Relaxed surfaces of SnCu13Al2S16 (I-42m)

Miller indices refer to the conventional cell with roughly a = 10.5 Å, c = 10.5 Å. A slab's termination, or an adsorbate's site, needn't be the most stable one. Unless it was free, the lattice is the bulk crystal's, which may come from another functional.

A (111) slab (8 Al, 52 Cu, 64 S and 4 Sn atoms), relaxed in r2SCAN with the first 64 atoms held:
128
Lattice="14.8126 0 0 7.4063 12.8664 0 0 0 24.2546" pbc="T T F"
S 1.846 1.158 10.23
S 12.967 1.158 10.23
S 3.686 4.337 10.217
S 11.126 4.337 10.217
S 14.813 4.361 10.19
S 12.851 7.474 10.168
S 16.774 7.474 10.168
S 5.597 7.579 10.242
S 9.216 7.579 10.242
S 11.093 10.764 10.227
S 18.533 10.764 10.227
S 14.813 10.938 10.208
S 5.561 1.138 10.258
S 9.252 1.138 10.258
S 7.406 10.746 10.259
S 7.406 4.378 10.388
Cu 9.22 11.865 10.91
Cu 20.405 11.865 10.91
Al 3.703 2.208 10.99
Al 11.109 2.208 10.99
Cu 14.813 2.272 10.966
Cu 12.998 5.352 11.024
Cu 16.627 5.352 11.024
Cu 5.485 5.479 10.982
Cu 9.327 5.479 10.982
Cu 7.406 8.641 10.99
Cu 11.053 8.61 10.968
Sn 14.813 8.641 10.99
Cu 18.572 8.61 10.968
Cu 12.892 11.869 11.044
Cu 16.733 11.869 11.044
Cu 7.406 2.207 11.058
S 14.813 2.373 13.236
S 11.093 8.639 13.245
S 18.533 8.639 13.245
S 7.406 8.663 13.218
S 9.368 11.775 13.196
S 20.257 11.775 13.196
S 3.72 2.199 13.255
S 7.406 2.181 13.287
S 11.093 2.199 13.255
S 12.967 5.44 13.286
S 16.658 5.44 13.286
S 5.561 5.459 13.258
S 9.252 5.459 13.258
S 13.003 11.88 13.27
S 16.622 11.88 13.27
S 14.813 8.68 13.416
Cu 5.592 3.3 13.938
Cu 9.22 3.3 13.938
Cu 3.76 0.045 13.996
Cu 11.053 0.045 13.996
Cu 7.406 0.077 14.018
Sn 14.813 0.077 14.018
Al 11.109 6.51 14.018
Al 18.516 6.51 14.018
Cu 7.406 6.574 13.994
Cu 12.892 9.781 14.011
Cu 16.733 9.781 14.011
Cu 1.921 3.304 14.072
Cu 12.892 3.304 14.072
Cu 14.813 6.509 14.087
Cu 5.592 9.654 14.052
Cu 9.22 9.654 14.052
S 5.443 3.196 7.113
S 9.37 3.196 7.113
S 3.696 0.039 7.209
S 11.117 0.039 7.209
S 7.406 6.626 7.174
S 12.962 9.712 7.198
S 16.663 9.712 7.198
S 7.406 0.066 7.33
S 11.111 6.476 7.345
S 14.813 6.464 7.318
S 18.514 6.476 7.345
S 9.251 9.712 7.279
S 20.374 9.712 7.279
S 14.813 0.054 7.382
S 12.993 3.26 7.351
S 16.632 3.26 7.351
Cu 1.864 1.128 7.926
Cu 5.554 1.071 7.948
Cu 9.258 1.071 7.948
Cu 12.948 1.128 7.926
Cu 3.653 4.337 7.916
Sn 7.406 4.34 7.911
Cu 11.159 4.337 7.916
Cu 14.813 4.351 7.946
Cu 12.976 7.565 7.857
Cu 16.649 7.565 7.857
Al 11.119 10.775 7.941
Cu 14.813 10.804 7.886
Al 18.506 10.775 7.941
Cu 5.486 7.573 7.984
Cu 9.326 7.573 7.984
Cu 7.406 10.812 7.994
Al 11.133 10.823 15.733
Al 18.492 10.823 15.733
Cu 14.813 10.888 15.989
S 5.623 3.344 16.24
S 9.189 3.344 16.24
Cu 5.559 1.194 16.33
Cu 9.254 1.194 16.33
S 7.406 6.487 16.302
S 11.148 6.516 16.299
S 18.477 6.516 16.299
S 3.72 0.064 16.419
S 7.406 0.131 16.368
S 11.093 0.064 16.419
Cu 1.88 1.182 16.448
Cu 12.933 1.182 16.448
S 12.963 3.322 16.385
S 16.662 3.322 16.385
Cu 3.733 4.351 16.433
Cu 11.08 4.351 16.433
S 14.813 6.521 16.407
Cu 5.558 7.6 16.379
Cu 9.255 7.6 16.379
Cu 12.99 7.659 16.353
Cu 16.635 7.659 16.353
S 9.309 9.77 16.433
S 20.316 9.77 16.433
Cu 7.406 10.805 16.376
S 14.813 0.118 16.494
Cu 14.813 4.389 16.496
S 12.965 9.815 16.454
S 16.66 9.815 16.454
Sn 7.406 4.381 17.728
